Relaxed structures from a DFT study of these cases:
- Ni in place of one Nb atom 0.7 Å below the Si-terminated NbSi2(10-12) surface
- Ni in place of one Nb atom 1.2 Å below the Si-terminated NbSi2(10-12) surface
- Ni in place of one Nb atom 3.3 Å below the Si-terminated NbSi2(10-12) surface
- Ni in place of one Nb atom 4.1 Å below the Si-terminated NbSi2(10-12) surface

They can include metastable forms, forms that only their symmetry keeps from distorting, and reference structures, such as a clean host or a free molecule. Many lattices were held, and may come from another functional. Learned potentials proposed many of the starting structures, and made any amorphous part.

A slab (23 Nb, 1 Ni and 52 Si atoms), relaxed in rev-vdW-DF2 with the first 24 atoms held:
76
Lattice="9.6135 0 0 0 10.6258 0 0 0 23.9" pbc="T T F"
Si 1.15 6.619 5.537
Si 5.957 6.619 5.537
Si 3.553 10.208 5.5
Si 8.36 10.208 5.5
Si 2.403 2.51 5.987
Si 7.21 2.51 5.987
Si 3.657 5.579 6.362
Si 8.464 5.579 6.362
Nb 1.202 9.098 6.381
Nb 6.008 9.098 6.381
Nb 0 1.47 6.812
Nb 4.807 1.47 6.812
Nb 1.202 4.468 7.243
Nb 6.008 4.468 7.243
Si 3.657 7.987 7.262
Si 8.464 7.987 7.262
Si 2.403 0.43 7.637
Si 7.21 0.43 7.637
Si 3.553 3.358 8.124
Si 8.36 3.358 8.124
Si 1.15 6.947 8.087
Si 5.957 6.947 8.087
Si 0 9.874 8.573
Si 4.807 9.874 8.573
Si 1.254 2.303 8.924
Si 6.063 2.305 8.923
Nb 3.604 5.835 8.985
Nb 8.403 5.839 8.979
Nb 2.391 8.828 9.413
Nb 7.203 8.82 9.421
Nb 3.6 1.19 9.834
Nb 8.406 1.197 9.834
Si 1.246 4.713 9.821
Si 6.061 4.717 9.818
Si 9.607 7.808 10.234
Si 4.815 7.807 10.256
Si 1.127 0.087 10.714
Si 5.949 0.076 10.707
Si 3.553 3.688 10.679
Si 8.369 3.691 10.666
Si 2.359 6.626 11.136
Si 7.18 6.651 11.159
Nb 1.199 2.579 11.535
Nb 6.01 2.582 11.54
Si 3.636 9.684 11.567
Si 8.445 9.691 11.578
Nb 4.809 5.604 11.926
Nb -0.001 5.597 11.958
Si 3.662 1.475 12.432
Si 8.474 1.479 12.438
Nb 1.187 8.565 12.457
Nb 5.929 8.561 12.557
Si 2.379 4.53 12.797
Si 7.223 4.526 12.778
Si 5.963 0.491 13.214
Si 1.162 0.438 13.28
Si 3.455 7.411 13.283
Si 8.301 7.462 13.327
Si 4.788 3.386 13.742
Si 0.007 3.334 13.799
Nb 3.557 9.935 14.129
Si 6.107 6.372 14.173
Si 1.152 6.474 14.201
Nb 8.396 9.963 14.151
Nb 2.414 2.348 14.517
Nb 7.184 2.372 14.509
Ni 3.651 5.274 14.571
Nb 8.433 5.289 14.932
Si 1.204 9.221 15.154
Si 6.028 9.703 15.236
Si 4.83 1.354 15.337
Si 0.14 1.251 15.353
Si 4.577 7.769 15.409
Si 1.349 4.439 15.606
Si 5.939 4.407 15.661
Si 8.978 7.747 15.675

A slab (23 Nb, 1 Ni and 52 Si atoms), relaxed in rev-vdW-DF2 with the first 24 atoms held:
76
Lattice="9.6135 0 0 0 10.6258 0 0 0 23.9" pbc="T T F"
Si 1.15 6.619 5.537
Si 5.957 6.619 5.537
Si 3.553 10.208 5.5
Si 8.36 10.208 5.5
Si 2.403 2.51 5.987
Si 7.21 2.51 5.987
Si 3.657 5.579 6.362
Si 8.464 5.579 6.362
Nb 1.202 9.098 6.381
Nb 6.008 9.098 6.381
Nb 0 1.47 6.812
Nb 4.807 1.47 6.812
Nb 1.202 4.468 7.243
Nb 6.008 4.468 7.243
Si 3.657 7.987 7.262
Si 8.464 7.987 7.262
Si 2.403 0.43 7.637
Si 7.21 0.43 7.637
Si 3.553 3.358 8.124
Si 8.36 3.358 8.124
Si 1.15 6.947 8.087
Si 5.957 6.947 8.087
Si 0 9.874 8.573
Si 4.807 9.874 8.573
Si 1.251 2.303 8.907
Si 6.058 2.304 8.936
Nb 3.596 5.834 8.973
Nb 8.398 5.836 8.977
Nb 2.397 8.821 9.422
Nb 7.2 8.824 9.417
Nb 8.412 1.202 9.836
Si 1.238 4.722 9.816
Si 6.047 4.721 9.823
Nb 3.594 1.191 9.857
Si 4.804 7.79 10.234
Si 9.608 7.802 10.221
Si 1.142 0.085 10.717
Si 5.937 0.09 10.706
Si 3.546 3.677 10.694
Si 8.341 3.696 10.678
Si 2.394 6.614 11.162
Si 7.18 6.619 11.151
Nb 1.171 2.582 11.465
Nb 5.974 2.587 11.572
Si 3.663 9.668 11.59
Si 8.476 9.684 11.58
Nb 0.003 5.599 11.953
Nb 4.81 5.579 11.972
Si 8.468 1.474 12.424
Nb 1.193 8.565 12.413
Nb 6.011 8.573 12.427
Si 3.624 1.462 12.508
Si 2.39 4.547 12.784
Si 7.192 4.552 12.812
Si 5.999 0.428 13.235
Si 1.242 0.414 13.291
Si 3.547 7.446 13.321
Si 8.346 7.473 13.275
Si 9.611 3.392 13.663
Si 4.794 3.288 13.819
Ni 2.185 2.448 14.136
Nb 3.64 9.93 14.193
Nb 8.414 9.962 14.178
Si 6.021 6.433 14.274
Si 1.21 6.453 14.264
Nb 7.263 2.34 14.517
Nb 3.626 5.274 14.945
Nb 8.469 5.281 14.931
Si 1.254 8.999 15.033
Si 6.053 9 15.074
Si 0.166 1.448 15.228
Si 5.368 0.846 15.502
Si 1.273 4.327 15.656
Si 6.018 4.394 15.721
Si 4.11 7.671 15.709
Si 8.761 7.73 15.661

A slab (23 Nb, 1 Ni and 52 Si atoms), relaxed in rev-vdW-DF2 with the first 24 atoms held:
76
Lattice="9.6135 0 0 0 10.6258 0 0 0 23.9" pbc="T T F"
Si 1.15 6.619 5.537
Si 5.957 6.619 5.537
Si 3.553 10.208 5.5
Si 8.36 10.208 5.5
Si 2.403 2.51 5.987
Si 7.21 2.51 5.987
Si 3.657 5.579 6.362
Si 8.464 5.579 6.362
Nb 1.202 9.098 6.381
Nb 6.008 9.098 6.381
Nb 0 1.47 6.812
Nb 4.807 1.47 6.812
Nb 1.202 4.468 7.243
Nb 6.008 4.468 7.243
Si 3.657 7.987 7.262
Si 8.464 7.987 7.262
Si 2.403 0.43 7.637
Si 7.21 0.43 7.637
Si 3.553 3.358 8.124
Si 8.36 3.358 8.124
Si 1.15 6.947 8.087
Si 5.957 6.947 8.087
Si 0 9.874 8.573
Si 4.807 9.874 8.573
Si 1.251 2.303 8.907
Si 6.058 2.304 8.936
Nb 3.595 5.835 8.973
Nb 8.397 5.836 8.977
Nb 2.397 8.821 9.422
Nb 7.2 8.824 9.417
Nb 8.412 1.202 9.836
Si 1.238 4.721 9.815
Si 6.046 4.723 9.822
Nb 3.593 1.191 9.859
Si 4.804 7.791 10.234
Si 9.608 7.802 10.22
Si 1.142 0.084 10.717
Si 5.938 0.09 10.704
Si 3.545 3.679 10.694
Si 8.341 3.696 10.677
Si 2.394 6.615 11.162
Si 7.179 6.618 11.152
Nb 1.172 2.581 11.465
Nb 5.976 2.588 11.572
Si 3.662 9.67 11.592
Si 8.475 9.685 11.582
Nb 0.003 5.599 11.954
Nb 4.81 5.579 11.974
Si 8.47 1.475 12.423
Nb 1.193 8.564 12.411
Nb 6.01 8.574 12.427
Si 3.623 1.463 12.511
Si 2.388 4.55 12.785
Si 7.194 4.554 12.812
Si 5.994 0.432 13.229
Si 1.242 0.413 13.294
Si 3.546 7.447 13.322
Si 8.348 7.477 13.27
Si 9.611 3.393 13.66
Si 4.799 3.294 13.815
Ni 2.182 2.45 14.136
Nb 3.643 9.928 14.196
Nb 8.411 9.964 14.185
Si 6.02 6.429 14.279
Si 1.207 6.454 14.265
Nb 7.266 2.34 14.515
Nb 3.625 5.273 14.947
Nb 8.468 5.279 14.933
Si 1.243 9.004 15.026
Si 6.053 8.98 15.073
Si 0.169 1.456 15.231
Si 5.411 0.81 15.513
Si 1.272 4.323 15.657
Si 6.014 4.382 15.723
Si 4.096 7.669 15.714
Si 8.721 7.73 15.663

A slab (23 Nb, 1 Ni and 52 Si atoms), relaxed in rev-vdW-DF2 with the first 24 atoms held:
76
Lattice="9.6135 0 0 0 10.6258 0 0 0 23.9" pbc="T T F"
Si 1.15 6.619 5.537
Si 5.957 6.619 5.537
Si 3.553 10.208 5.5
Si 8.36 10.208 5.5
Si 2.403 2.51 5.987
Si 7.21 2.51 5.987
Si 3.657 5.579 6.362
Si 8.464 5.579 6.362
Nb 1.202 9.098 6.381
Nb 6.008 9.098 6.381
Nb 0 1.47 6.812
Nb 4.807 1.47 6.812
Nb 1.202 4.468 7.243
Nb 6.008 4.468 7.243
Si 3.657 7.987 7.262
Si 8.464 7.987 7.262
Si 2.403 0.43 7.637
Si 7.21 0.43 7.637
Si 3.553 3.358 8.124
Si 8.36 3.358 8.124
Si 1.15 6.947 8.087
Si 5.957 6.947 8.087
Si 0 9.874 8.573
Si 4.807 9.874 8.573
Si 1.25 2.302 8.932
Si 6.06 2.302 8.931
Nb 3.579 5.835 8.985
Nb 8.402 5.826 8.97
Nb 2.383 8.839 9.386
Nb 7.211 8.814 9.432
Nb 3.603 1.2 9.83
Nb 8.409 1.189 9.846
Si 1.239 4.702 9.825
Si 6.04 4.712 9.826
Si 0.031 7.788 10.24
Si 4.776 7.807 10.214
Si 1.156 0.099 10.703
Si 5.947 0.101 10.722
Si 3.541 3.694 10.681
Si 8.348 3.691 10.686
Si 7.188 6.606 11.145
Si 2.307 6.671 11.152
Nb 6.001 2.589 11.544
Si 3.679 9.715 11.534
Nb 1.198 2.56 11.562
Si 8.456 9.684 11.558
Nb 4.761 5.629 11.96
Nb 9.597 5.574 11.974
Ni 1.207 8.706 12.148
Si 3.658 1.489 12.427
Si 8.457 1.466 12.441
Nb 5.982 8.566 12.399
Si 7.166 4.549 12.804
Si 2.375 4.552 12.788
Si 5.995 0.385 13.323
Si 8.229 7.396 13.302
Si 3.522 7.474 13.281
Si 1.17 0.342 13.36
Si 4.793 3.327 13.795
Si 9.596 3.345 13.782
Nb 3.571 9.916 14.118
Nb 8.385 9.908 14.135
Si 5.961 6.504 14.309
Si 1.147 6.365 14.357
Nb 2.386 2.342 14.499
Nb 7.198 2.329 14.509
Si 1.233 8.8 14.648
Nb 3.582 5.306 14.912
Nb 8.39 5.29 14.954
Si 6.003 8.96 15.056
Si 4.842 1.281 15.284
Si 0.033 1.372 15.281
Si 8.745 7.77 15.644
Si 1.146 4.329 15.731
Si 5.959 4.405 15.668
Si 3.94 7.758 15.689

A slab (23 Nb, 1 Ni and 52 Si atoms), relaxed in rev-vdW-DF2 with the first 24 atoms held:
76
Lattice="9.6135 0 0 0 10.6258 0 0 0 23.9" pbc="T T F"
Si 1.15 6.619 5.537
Si 5.957 6.619 5.537
Si 3.553 10.208 5.5
Si 8.36 10.208 5.5
Si 2.403 2.51 5.987
Si 7.21 2.51 5.987
Si 3.657 5.579 6.362
Si 8.464 5.579 6.362
Nb 1.202 9.098 6.381
Nb 6.008 9.098 6.381
Nb 0 1.47 6.812
Nb 4.807 1.47 6.812
Nb 1.202 4.468 7.243
Nb 6.008 4.468 7.243
Si 3.657 7.987 7.262
Si 8.464 7.987 7.262
Si 2.403 0.43 7.637
Si 7.21 0.43 7.637
Si 3.553 3.358 8.124
Si 8.36 3.358 8.124
Si 1.15 6.947 8.087
Si 5.957 6.947 8.087
Si 0 9.874 8.573
Si 4.807 9.874 8.573
Si 1.267 2.284 8.944
Si 6.061 2.303 8.926
Nb 3.588 5.82 8.98
Nb 8.397 5.838 8.971
Nb 2.386 8.834 9.407
Nb 7.195 8.829 9.409
Nb 3.604 1.204 9.825
Nb 8.421 1.215 9.846
Si 1.233 4.743 9.821
Si 6.045 4.719 9.82
Si 4.788 7.805 10.205
Si 9.604 7.814 10.199
Si 5.955 0.109 10.716
Si 1.155 0.172 10.722
Si 3.544 3.673 10.683
Si 8.331 3.723 10.666
Si 2.382 6.631 11.139
Si 7.177 6.631 11.141
Ni 1.163 2.729 11.441
Nb 6.009 2.599 11.545
Si 8.465 9.694 11.54
Si 3.647 9.698 11.554
Nb 0.006 5.636 11.947
Nb 4.781 5.585 11.962
Si 8.42 1.476 12.402
Nb 1.183 8.601 12.377
Nb 5.986 8.573 12.39
Si 3.74 1.442 12.459
Si 2.342 4.541 12.776
Si 7.207 4.577 12.776
Si 6.006 0.397 13.342
Si 3.525 7.463 13.261
Si 8.329 7.468 13.258
Si 1.243 0.315 13.45
Si 0.048 3.399 13.693
Si 4.813 3.373 13.761
Nb 3.62 9.917 14.149
Nb 8.403 9.944 14.098
Si 1.2 6.495 14.269
Si 5.994 6.493 14.282
Nb 2.407 2.366 14.46
Nb 7.243 2.393 14.457
Nb 3.606 5.313 14.923
Nb 8.428 5.321 14.916
Si 1.245 8.922 15.041
Si 6.052 8.942 15.025
Si 0.036 1.43 15.223
Si 4.861 1.389 15.288
Si 8.707 7.769 15.65
Si 1.167 4.397 15.651
Si 6.003 4.414 15.672
Si 3.936 7.735 15.654
